Relaxed structures: MoN on InGaAs2(001)

The contact is strained to fit the semiconductor's face, in one or more orientations, and the learned potential PET-MAD chose the terminations. DFT then relaxed each cell, with the semiconductor's middle held.

A periodic cell with two interfaces (As51Ga24In25Mo64N64), relaxed in r2SCAN:
228
Lattice="8.3083 0 0 0 12.4624 0 2.1097 0.1452 38.5209" pbc="T T T"
As 2.077 0 0
As 6.231 0 0
As 2.077 4.154 0
As 6.231 4.154 0
As 2.077 8.308 0
As 6.231 8.308 0
In 2.077 2.077 1.597
In 6.231 2.077 1.597
In 2.077 6.231 1.597
In 6.231 6.231 1.597
In 2.077 10.385 1.597
In 6.231 10.385 1.597
As 4.154 2.077 3.195
As 8.308 2.077 3.195
As 4.154 6.231 3.195
As 8.308 6.231 3.195
As 4.154 10.385 3.195
As 8.308 10.385 3.195
Ga 4.154 4.154 4.557
Ga 8.308 4.154 4.557
Ga 4.154 8.308 4.557
Ga 8.308 8.308 4.557
Ga 4.154 12.462 4.557
Ga 8.308 12.462 4.557
As 2.08 4.151 5.88
As 6.235 4.151 5.88
As 2.082 8.357 5.945
As 6.236 8.357 5.945
As 2.082 12.409 5.946
As 6.236 12.409 5.946
In 2.099 2.075 7.457
In 6.253 2.075 7.457
In 2.099 6.228 7.455
In 6.253 6.228 7.455
In 2.093 10.382 7.665
In 6.247 10.382 7.665
As 4.177 2.107 9.026
As 8.331 2.107 9.026
As 4.177 6.191 9.023
As 8.332 6.191 9.023
As 4.173 10.381 9.33
As 8.327 10.381 9.329
Ga 4.184 4.149 10.419
Ga 8.338 4.149 10.42
Ga 4.169 0.162 10.547
Ga 8.322 0.161 10.547
Ga 4.169 8.136 10.544
Ga 8.323 8.136 10.544
As 2.092 0.497 11.836
As 6.246 0.5 11.837
As 2.113 4.148 11.754
As 6.267 4.148 11.754
As 2.093 7.801 11.835
As 6.247 7.8 11.835
N 4.232 2.612 13.797
N 8.386 2.612 13.796
N 4.233 5.687 13.795
N 8.388 5.686 13.794
Mo 2.134 2.627 13.907
Mo 6.289 2.627 13.907
Mo 2.135 5.672 13.904
Mo 6.29 5.672 13.904
N 4.183 8.796 13.964
N 8.337 8.796 13.964
N 4.182 11.966 13.967
N 8.336 11.966 13.968
Mo 2.107 8.763 14.131
Mo 6.262 8.762 14.132
Mo 2.107 11.999 14.133
Mo 6.261 11.999 14.134
Mo 3.862 4.151 15.039
Mo 8.018 4.15 15.039
Mo 3.868 1.131 15.107
Mo 8.022 1.13 15.108
Mo 3.869 7.168 15.104
Mo 8.023 7.168 15.105
Mo 3.835 10.379 15.12
Mo 7.989 10.38 15.121
N 1.836 4.149 15.4
N 5.99 4.148 15.4
N 1.829 1.122 15.474
N 5.982 1.122 15.475
N 1.83 7.178 15.472
N 5.984 7.177 15.472
N 1.802 10.381 15.517
N 5.956 10.379 15.518
N 8.053 1.05 17.232
N 3.899 1.052 17.231
N 8.056 4.15 17.18
N 3.902 4.15 17.179
N 3.9 7.249 17.228
N 8.054 7.251 17.229
N 3.89 10.38 17.254
N 8.044 10.381 17.254
Mo 1.769 4.151 17.527
Mo 5.924 4.151 17.526
Mo 1.771 1.049 17.57
Mo 5.925 1.05 17.572
Mo 1.773 7.252 17.566
Mo 5.927 7.25 17.565
Mo 1.765 10.38 17.574
Mo 5.919 10.378 17.576
Mo 4.29 2.618 18.563
Mo 8.447 2.617 18.564
Mo 4.29 5.685 18.561
Mo 8.447 5.687 18.561
Mo 4.288 8.808 18.578
Mo 8.445 8.812 18.58
Mo 4.291 11.947 18.577
Mo 8.446 11.948 18.58
N 2.174 2.616 18.994
N 6.327 2.618 18.994
N 2.174 5.688 18.993
N 6.329 5.689 18.991
N 2.172 8.805 19.02
N 6.325 8.806 19.018
N 2.172 11.953 19.019
N 6.324 11.956 19.023
N 4.222 10.396 20.332
N 8.383 10.388 20.327
N 4.224 1.074 20.374
N 8.385 1.068 20.365
N 4.226 4.142 20.389
N 8.387 4.141 20.389
N 4.224 7.22 20.357
N 8.383 7.217 20.356
Mo 2.113 1.06 20.808
Mo 6.263 1.069 20.795
Mo 2.111 4.137 20.834
Mo 6.26 4.135 20.823
Mo 2.111 7.225 20.795
Mo 6.265 7.217 20.786
Mo 2.109 10.396 20.776
Mo 6.26 10.388 20.761
Mo 4.629 8.809 21.749
Mo 8.785 2.594 21.846
Mo 4.628 5.686 21.837
Mo 8.786 5.691 21.839
Mo 8.788 8.814 21.755
Mo 4.624 11.951 21.785
Mo 8.791 11.954 21.784
Mo 4.625 2.589 21.851
N 2.498 8.82 22.107
N 6.656 8.808 22.082
N 2.499 11.951 22.149
N 6.658 11.951 22.09
N 2.496 2.593 22.207
N 6.652 2.609 22.187
N 2.497 5.688 22.198
N 6.653 5.681 22.176
N 4.554 8.814 23.814
N 8.724 8.835 23.843
N 8.731 2.665 23.942
N 4.562 5.631 23.927
N 8.729 5.652 23.942
N 4.549 11.919 23.858
N 8.744 11.959 23.869
N 4.559 2.603 23.956
Mo 2.525 8.838 24.217
Mo 6.688 8.849 24.169
Mo 6.692 11.94 24.169
Mo 6.709 2.62 24.323
Mo 2.54 5.679 24.344
Mo 6.7 5.669 24.31
Mo 2.56 11.915 24.295
Mo 2.531 2.596 24.366
Mo 8.436 0.987 25.329
Mo 4.287 7.313 25.282
Mo 8.42 7.321 25.297
Mo 4.272 10.316 25.306
Mo 8.377 10.389 25.337
Mo 4.281 1.015 25.364
N 6.342 1.008 25.415
N 6.342 7.29 25.383
N 6.309 10.404 25.371
Mo 4.276 4.138 25.459
Mo 8.436 4.151 25.488
N 2.182 7.305 25.477
N 2.154 10.353 25.533
N 2.186 0.993 25.551
N 2.193 4.147 25.62
N 6.345 4.145 25.586
As 4.763 8.695 27.454
As 8.179 8.726 27.481
As 8.026 12.146 27.465
In 5.32 11.808 27.635
In 2.351 9.288 27.795
In 4.229 2.431 27.961
In 8.379 2.528 28.027
In 4.224 5.818 27.98
In 8.369 5.859 28.014
In 8.199 10.593 29.622
As 2.162 2.281 29.688
As 6.281 2.269 29.724
As 6.27 6.228 29.685
As 2.148 6.278 29.682
As 2.399 10.56 30.138
As 5.679 10.611 30.085
Ga 2.133 0.338 31.242
Ga 2.136 4.29 31.164
Ga 6.273 4.277 31.198
Ga 2.118 8.318 31.244
Ga 6.151 8.273 31.151
Ga 6.205 0.286 31.262
As 8.28 8.424 32.536
As 4.162 0.203 32.649
As 8.332 0.177 32.582
As 4.195 4.294 32.582
As 8.364 4.292 32.57
As 4.168 8.394 32.624
In 4.187 2.222 34.198
In 8.341 2.222 34.198
In 4.187 6.376 34.198
In 8.341 6.376 34.198
In 4.187 10.531 34.198
In 8.341 10.531 34.198
As 2.11 2.222 35.795
As 6.264 2.222 35.795
As 2.11 6.376 35.795
As 6.264 6.376 35.795
As 2.11 10.531 35.795
As 6.264 10.531 35.795
Ga 2.11 0.145 37.158
Ga 6.264 0.145 37.158
Ga 2.11 4.299 37.158
Ga 6.264 4.299 37.158
Ga 2.11 8.454 37.158
Ga 6.264 8.454 37.158

A periodic cell with two interfaces (As45Ga20In20Mo58N61), relaxed in r2SCAN:
204
Lattice="4.1541 8.3083 0 -8.3083 4.1541 0 1.6945 -4.316 40.2947" pbc="T T T"
As -6.231 4.154 0
As -2.077 4.154 0
As 2.077 4.154 0
As -2.077 8.308 0
As 2.077 8.308 0
In -2.077 2.077 1.597
In -6.231 6.231 1.597
In -2.077 6.231 1.597
In 2.077 6.231 1.597
In -2.077 10.385 1.597
As -4.154 2.077 3.195
As 0 2.077 3.195
As -4.154 6.231 3.195
As 0 6.231 3.195
As -4.154 10.385 3.195
Ga 0 0 4.557
Ga -4.154 4.154 4.557
Ga 0 4.154 4.557
Ga -4.154 8.308 4.557
Ga 0 8.308 4.557
As -2.083 4.124 5.909
As -6.238 4.163 5.923
As 2.08 4.156 5.94
As -2.073 8.343 5.905
As 2.082 8.296 5.911
In -2.096 6.237 7.438
In -2.063 2.047 7.522
In -6.287 6.225 7.548
In 2.128 6.246 7.544
In -2.097 10.404 7.538
As -0.023 6.118 9.02
As -4.152 6.334 9.046
As -4.144 2.084 9.102
As -0.042 1.995 9.202
As -4.123 10.489 9.219
Ga -0.126 8.218 10.28
Ga -3.988 4.24 10.358
Ga 0.031 4.088 10.514
Ga -4.208 8.386 10.517
Ga 0.256 0.027 10.744
As -2.104 8.139 11.744
As -2.057 4.298 11.808
As -5.845 4.676 11.809
As 2.029 4.158 11.996
As 1.428 7.684 12.114
N -0.894 -0.322 12.252
Mo -2.222 6.237 13.53
Mo 0.918 5.704 13.847
Mo -5.409 6.504 13.799
Mo -0.172 -0.204 14.088
N 1.142 1.294 14.104
N -4.396 2.242 14.083
N -3.16 10.692 14.126
N -1.637 1.554 14.227
Mo -2.619 3.406 14.248
Mo -5.723 3.819 14.207
N -3.916 5.095 14.212
N -3.578 7.721 14.213
Mo -1.953 9.097 14.168
N -0.683 7.285 14.299
Mo 0.766 8.723 14.407
Mo -0.09 2.947 14.497
N -0.954 4.823 14.457
N 1.784 4.046 14.63
N 2.097 7.018 14.612
N -0.28 -0.084 16.148
Mo -4.389 2.205 16.146
Mo -3.445 7.771 16.122
Mo 1.531 1.159 16.24
Mo -7.127 2.46 16.223
Mo -4.062 4.937 16.232
Mo -1.596 1.818 16.321
Mo -0.815 7.563 16.28
Mo -1.198 4.402 16.439
N -3.246 0.443 16.538
N 0.254 2.841 16.512
Mo 1.863 4.307 16.727
N 3.699 5.294 16.682
N 0.399 5.836 16.714
Mo 2.239 6.829 16.697
N -5.18 6.573 16.913
N -5.606 3.675 16.991
N -2.363 6.207 16.958
N -1.963 9.1 16.999
N -2.895 3.382 17.119
N 1.262 1.145 18.409
N -1.465 1.637 18.442
N 2.347 7.309 18.666
N 1.772 3.912 18.79
Mo 3.328 5.42 18.782
Mo 0.776 5.804 18.792
N -0.999 4.53 18.89
N -0.481 7.562 18.939
N 0.913 -1.649 19.015
N -4.446 2.078 19.149
Mo -5.694 3.798 19.145
N -3.726 7.839 19.077
Mo -1.953 9.024 19.108
Mo -2.651 3.224 19.241
N -3.854 4.908 19.203
Mo -5.34 6.341 19.158
Mo -2.231 6.39 19.163
Mo 0.112 2.691 19.28
Mo -2.979 0.518 19.356
Mo -0.309 0.181 19.47
N 0.385 5.877 20.945
Mo 1.134 -1.688 21.031
Mo 1.804 4.408 21.003
Mo -1.235 4.477 21.116
N 3.552 5.462 21.05
Mo -0.831 7.566 21.133
Mo -4.647 2.073 21.19
N 3.016 2.66 21.201
Mo -4.299 4.993 21.211
Mo 2.15 7.003 21.166
Mo -3.442 7.962 21.156
Mo 1.488 1.223 21.322
N 0.253 2.937 21.296
N -2.439 6.163 21.296
N -3.221 0.477 21.383
Mo -1.528 1.846 21.375
N -0.283 -0.009 21.512
N -2.97 3.322 21.464
N -5.744 3.666 21.973
N -1.984 9.206 21.96
N 1.703 4.271 23.159
N -1.109 4.592 23.23
N -3.808 8.044 23.25
N 2.062 7.091 23.319
N -0.745 7.405 23.274
N -1.512 1.778 23.531
N 1.404 1.398 23.565
N -4.031 5.115 23.711
Mo -0.26 0.118 23.818
N -4.42 2.027 23.754
N 0.87 -1.741 23.977
Mo -3.394 0.356 24.016
Mo 0.121 3.143 24.036
Mo -2.745 3.463 24.036
Mo 2.984 2.762 24.064
Mo -5.82 3.777 24.058
Mo 3.223 5.357 24.076
Mo -2.062 8.982 24.059
Mo 0.398 5.78 24.162
Mo -2.348 6.418 24.187
N -0.764 0.222 25.729
N -3.138 0.491 25.933
Mo 1.165 1 25.898
Mo 1.105 -1.689 25.988
N 2.915 2.336 26.024
N 0.058 2.836 26.016
N -2.708 3.066 25.985
Mo -1.261 4.531 26.042
Mo -3.952 4.708 25.998
N 3.343 5.662 26.035
Mo 1.881 4.167 26.119
Mo -0.672 7.664 26.125
Mo -3.794 7.964 26.077
N -6.141 0.832 26.247
N -5.66 3.713 26.189
N 0.515 5.824 26.181
N -2.466 6.287 26.201
Mo -2.07 -1.095 26.732
Mo -1.675 1.561 26.86
As -0.035 -0.231 28.249
As 3.341 3.975 28.427
As -3.873 -0.327 28.53
As -1.334 4.04 28.638
As -3.788 4.122 28.586
In -4.431 1.892 29.912
In -0.411 -2.299 29.993
In -0.551 1.823 29.992
In 3.761 1.996 30.076
In -0.411 6.057 30.162
As 1.74 -2.253 31.518
As 1.612 1.893 31.564
As -2.51 1.875 31.721
As 1.718 6.033 31.684
As -2.501 6.149 31.724
Ga 1.681 -0.18 32.932
Ga 1.694 3.947 33.003
Ga -2.471 4.005 33.023
Ga -2.444 8.214 33.027
Ga -2.469 -0.202 33.056
As -4.542 -0.157 34.399
As -0.364 -0.176 34.363
As -4.569 3.996 34.353
As -0.382 3.991 34.372
As 3.773 3.993 34.37
In -0.383 -2.239 35.972
In -4.537 1.915 35.972
In -0.383 1.915 35.972
In 3.772 1.915 35.972
In -0.383 6.069 35.972
As 1.694 -2.239 37.569
As -2.46 1.915 37.569
As 1.694 1.915 37.569
As -2.46 6.069 37.569
As 1.695 6.069 37.569
Ga -2.46 -0.162 38.932
Ga 1.694 -0.162 38.932
Ga -2.46 3.992 38.932
Ga 1.694 3.992 38.932
Ga -2.46 8.146 38.932

A periodic cell with two interfaces (As45Ga20In20Mo61N63), relaxed in r2SCAN:
209
Lattice="4.1541 8.3083 0 -8.3083 4.1541 0 -4.6525 -0.8587 41.1041" pbc="T T T"
As -6.231 4.154 0
As -2.077 4.154 0
As 2.077 4.154 0
As -2.077 8.308 0
As 2.077 8.308 0
In -2.077 2.077 1.597
In -6.231 6.231 1.597
In -2.077 6.231 1.597
In 2.077 6.231 1.597
In -2.077 10.385 1.597
As -4.154 2.077 3.195
As 0 2.077 3.195
As -4.154 6.231 3.195
As 0 6.231 3.195
As -4.154 10.385 3.195
Ga -8.308 4.154 4.557
Ga -4.154 4.154 4.557
Ga 0 4.154 4.557
Ga -4.154 8.308 4.557
Ga 0 8.308 4.557
As -2.097 4.143 5.931
As -6.209 4.175 5.933
As -6.242 8.318 5.925
As -2.076 8.304 5.884
As 2.089 8.296 5.925
In -2.061 2.055 7.531
In -2.212 6.249 7.495
In -6.225 6.261 7.546
In -1.936 10.367 7.477
In 2.07 6.229 7.554
As -0.132 6.317 9.03
As -4.023 10.299 8.996
As 0.007 2.093 9.147
As -4.086 1.983 9.192
As -4.205 6.318 9.226
Ga -8.287 4.053 10.328
Ga -4.16 4.133 10.424
Ga -0.017 4.265 10.383
Ga -0.13 8.231 10.676
Ga -4.01 8.415 10.677
As 2.135 7.526 11.575
As -6.256 9.136 11.608
As -6.253 3.916 11.687
As -2.08 4.357 11.738
As -2.07 8.354 12.36
Mo -6.641 2.388 13.831
N -4.697 2.869 13.808
N -2.094 1.44 13.898
Mo -1.709 5.884 13.875
Mo -2.716 3.296 14.027
Mo -5.645 4.795 14.027
N -3.611 5.396 13.999
N -6.296 6.878 13.994
N -7.803 4.165 14.122
N 0.764 6.786 14.102
Mo -6.637 8.971 14.144
N -4.784 9.857 14.072
Mo -5.775 12.071 14.112
N -0.6 4.259 14.22
Mo -8.237 6.244 14.275
Mo -5.018 2.994 15.882
Mo 0.799 7.342 15.932
Mo -4.954 9.586 15.947
Mo -3.295 5.699 15.954
N -1.342 6.67 15.988
Mo -6.31 7.199 16.017
Mo -2.241 1.344 16.135
N -2.847 3.439 16.111
Mo -7.289 4.296 16.081
N -4.179 7.61 16.124
N -2.885 10.479 16.07
N -8.539 6.73 16.188
N -0.144 9.146 16.169
Mo -0.898 4.569 16.27
N -5.357 5.031 16.309
N -7.007 9.19 16.35
N -5.462 11.846 16.285
Mo -2.243 8.477 16.356
Mo -7.995 6.23 17.999
Mo -2.616 3.982 18.051
Mo -3.805 0.848 18.248
Mo -6.742 2.406 18.194
N -4.679 2.935 18.167
Mo -1.428 6.418 18.239
N 0.567 7.057 18.188
Mo -3.855 7.749 18.186
N -4.729 9.817 18.193
N -1.888 1.605 18.348
N -3.715 5.659 18.324
N -6.132 7.142 18.333
Mo -9.772 3.527 18.444
N -7.813 4.214 18.386
N -0.604 4.429 18.404
Mo -5.631 4.957 18.413
N -1.916 8.643 18.402
Mo -6.766 9.2 18.52
Mo -5.087 3.221 20.213
Mo -5.055 9.963 20.243
N -2.809 3.798 20.256
Mo -3.223 6.102 20.25
Mo 0.845 7.5 20.27
N -4.214 1.143 20.413
N -6.967 2.245 20.372
N -8.228 6.431 20.357
N -1.178 6.504 20.437
N -4.172 7.976 20.368
Mo -7.415 4.346 20.543
N -5.469 5.32 20.53
Mo -6.337 7.452 20.457
Mo -2.147 1.767 20.579
N -9.561 3.793 20.577
Mo -0.708 4.261 20.614
Mo -2.09 8.438 20.636
N -7.092 9.535 20.587
Mo -2.559 3.673 22.348
N -4.745 3.247 22.407
N -3.096 5.778 22.419
Mo -8.011 6.881 22.435
N -4.694 9.947 22.439
Mo -3.83 1.153 22.549
Mo -6.852 2.67 22.505
N 0.983 7.388 22.49
Mo -3.81 7.82 22.489
N -1.729 1.7 22.629
N -7.38 4.777 22.646
Mo -1.104 6.895 22.581
N -5.922 7.387 22.573
N -1.93 8.922 22.65
Mo -9.224 3.711 22.669
N -0.604 4.693 22.688
Mo -5.151 5.327 22.759
Mo -6.779 9.292 22.803
N -2.787 3.968 24.513
N -4.07 8.197 24.548
N -6.939 2.443 24.64
Mo -5.07 3.432 24.582
Mo -3.448 6.086 24.551
N -8.151 6.667 24.595
Mo 0.541 7.674 24.587
Mo -4.973 10.099 24.587
N -4.226 1.466 24.653
N -9.641 4.033 24.71
N -1.293 6.563 24.695
N -5.493 5.509 24.786
Mo -6.175 7.505 24.834
N -7.04 9.917 24.77
Mo -2.045 2.024 24.85
Mo -0.768 4.364 24.93
Mo -7.464 4.53 24.859
Mo -2.02 8.593 24.895
Mo -3.731 1.466 26.642
N -4.714 3.384 26.717
Mo -9.251 3.923 26.726
N -3.24 5.947 26.669
N 0.746 7.693 26.732
Mo -6.698 9.335 26.669
N -4.676 10.138 26.716
Mo -6.886 2.872 26.806
Mo -2.521 3.8 26.817
Mo -7.886 7.049 26.805
Mo -1.221 7.038 26.833
N -5.783 7.468 26.836
Mo -3.595 7.988 26.828
N -1.824 9.121 26.822
N -7.379 4.918 26.882
N -0.51 4.87 26.872
N -9.978 6.006 26.854
Mo -5.174 5.355 27.32
N -5.1 5.388 28.98
As -2.349 7.481 29.143
As -9.88 3.299 29.318
As -7.426 3.154 29.424
As -2.027 3.404 29.421
As -7.845 7.439 29.377
In -6.811 5.36 30.768
In -2.647 5.512 30.841
In -6.777 9.536 30.756
In -6.728 1.12 30.895
In -10.693 5.339 30.875
As -4.576 1.225 32.38
As -4.726 5.38 32.416
As -4.704 9.411 32.44
As -8.825 9.625 32.442
As -8.747 5.377 32.594
Ga -8.811 3.238 33.82
Ga -4.642 3.303 33.774
Ga -4.679 7.399 33.848
Ga -8.802 7.514 33.826
Ga -0.479 7.491 33.823
As -10.879 3.293 35.193
As -6.714 3.273 35.163
As -2.584 3.31 35.17
As -6.74 7.454 35.205
As -2.574 7.454 35.175
In -6.73 1.218 36.781
In -10.884 5.373 36.781
In -6.73 5.373 36.781
In -2.575 5.372 36.781
In -6.73 9.527 36.781
As -4.653 1.218 38.379
As -8.807 5.373 38.379
As -4.653 5.372 38.379
As -8.807 9.527 38.379
As -4.652 9.527 38.379
Ga -8.807 3.295 39.741
Ga -4.653 3.295 39.741
Ga -8.807 7.45 39.741
Ga -4.653 7.45 39.741
Ga -0.498 7.45 39.741

A periodic cell with two interfaces (As33Ga16In14Mo47N49), relaxed in r2SCAN:
159
Lattice="8.3083 0 0 0 8.3083 0 -2.4526 0.2028 38.2666" pbc="T T T"
As 2.077 0 0
As 6.231 0 0
As 2.077 4.154 0
As 6.231 4.154 0
In 2.077 2.077 1.597
In 6.231 2.077 1.597
In 2.077 6.231 1.597
In 6.231 6.231 1.597
As 0 2.077 3.195
As 4.154 2.077 3.195
As 0 6.231 3.195
As 4.154 6.231 3.195
Ga 0 4.154 4.557
Ga 4.154 4.154 4.557
Ga 0 8.308 4.557
Ga 4.154 8.308 4.557
As 2.065 4.224 5.931
As 6.24 4.153 5.912
As 2.067 8.236 5.933
As 6.239 8.313 5.914
In 2.022 2.076 7.402
In 6.274 2.081 7.521
In 6.216 6.231 7.512
In 2.064 6.229 7.693
As 4.099 2.084 8.954
As 0.052 2.078 9.102
As 4.226 6.232 9.218
As -0.11 6.23 9.255
Ga 4.159 0.178 10.508
Ga 4.184 3.978 10.517
Ga -0.062 0.068 10.581
Ga -0.064 4.084 10.584
As 2.042 0.067 11.929
As 6.18 0.767 11.918
As 6.193 3.392 11.932
As 2.052 4.136 11.935
As 3.253 6.262 12.166
N -0.21 4.171 14.498
N 5.889 6.188 14.508
N 3.938 8.358 14.525
N 1.737 2.025 14.579
Mo 6.117 4.031 14.627
Mo 1.752 4.148 14.601
N 3.903 4.154 14.625
N -0.248 8.335 14.588
Mo 5.9 8.361 14.559
N 5.874 2.026 14.652
Mo -0.353 2.107 14.73
N 1.69 6.159 14.656
Mo 3.765 6.269 14.727
Mo 1.955 8.194 14.652
Mo 1.755 2.113 16.539
Mo 3.744 4.07 16.547
Mo 5.959 6.268 16.486
Mo -0.399 8.23 16.52
Mo 6.088 1.859 16.694
Mo -0.244 3.961 16.672
N 5.926 4.107 16.721
Mo 1.927 6.016 16.706
Mo 3.929 8.114 16.678
N 1.774 8.253 16.738
N 3.853 2.029 16.934
N -0.301 6.172 16.899
N -0.154 1.888 17.442
N 4.034 6.049 17.373
N 6 8.188 17.443
N 1.83 4.029 17.466
N -0.417 4.162 18.843
N 3.744 8.318 18.84
N 5.875 2.151 18.858
N 1.713 6.294 18.869
Mo -0.356 2.088 19.529
Mo 1.692 4.188 19.546
Mo 3.8 6.24 19.508
N 5.912 6.214 19.546
Mo 5.851 8.343 19.529
Mo 3.957 1.93 19.558
N 1.759 2.059 19.551
Mo 6.021 4.024 19.64
N 3.819 4.132 19.555
Mo -0.203 6.074 19.579
Mo 1.872 8.172 19.646
N -0.33 8.278 19.553
Mo 1.437 2.385 21.535
Mo 5.573 6.53 21.526
Mo 3.668 0.14 21.615
N 1.548 0.185 21.634
Mo -0.645 0.286 21.551
Mo 5.762 2.199 21.597
N 3.639 2.25 21.57
Mo -0.485 4.288 21.624
N 5.706 4.335 21.628
Mo 3.519 4.448 21.582
N -0.525 6.399 21.59
Mo 1.607 6.364 21.619
N -0.452 2.183 22.302
N 1.598 4.271 22.294
N 3.692 6.365 22.313
N 5.762 8.414 22.295
N 3.498 0.337 23.715
N 5.593 2.332 23.688
N -0.643 4.463 23.734
N 1.44 6.486 23.731
N 3.62 4.314 24.152
N -0.548 0.156 24.345
N 1.492 2.266 24.356
Mo -0.738 2.359 24.415
N 5.663 6.427 24.372
Mo 3.442 6.528 24.425
Mo 5.524 0.314 24.469
Mo 1.399 4.408 24.459
Mo 3.616 2.228 24.648
Mo 5.708 4.213 24.588
Mo -0.547 6.354 24.65
Mo 1.57 8.374 24.586
N -0.406 2.139 26.468
Mo 1.718 2.441 26.467
Mo -0.553 4.233 26.485
N 3.764 6.28 26.458
Mo 5.851 6.53 26.488
Mo 3.568 8.375 26.499
N 1.484 0.321 26.581
N 5.641 0.271 26.621
Mo 5.82 2.349 26.573
N 5.634 4.428 26.604
N 1.532 4.466 26.64
Mo 1.744 6.537 26.583
N 3.754 2.2 26.659
N -0.37 6.355 26.701
Mo -0.604 8.444 27.063
Mo 3.577 4.29 27.227
N -0.536 0.241 28.744
In -0.42 2.833 29.065
In -0.335 5.823 29.094
As 2.169 6.608 29.269
As 2.075 2.216 29.37
Mo 3.672 4.405 29.449
As 5.454 6.452 29.393
As 5.403 2.28 29.456
Ga 1.779 0.22 30.866
Ga 5.769 0.181 30.86
Ga 1.631 4.285 30.942
Ga 5.815 4.359 30.987
As -0.379 0.198 32.231
As -0.405 4.366 32.317
As 3.772 0.2 32.361
As 3.744 4.355 32.407
In -0.375 2.28 33.944
In 3.779 2.28 33.944
In -0.375 6.434 33.944
In 3.779 6.434 33.944
As 1.701 2.28 35.541
As 5.856 2.28 35.541
As 1.701 6.434 35.541
As 5.856 6.434 35.541
Ga 1.701 0.203 36.904
Ga 5.856 0.203 36.904
Ga 1.701 4.357 36.904
Ga 5.856 4.357 36.904
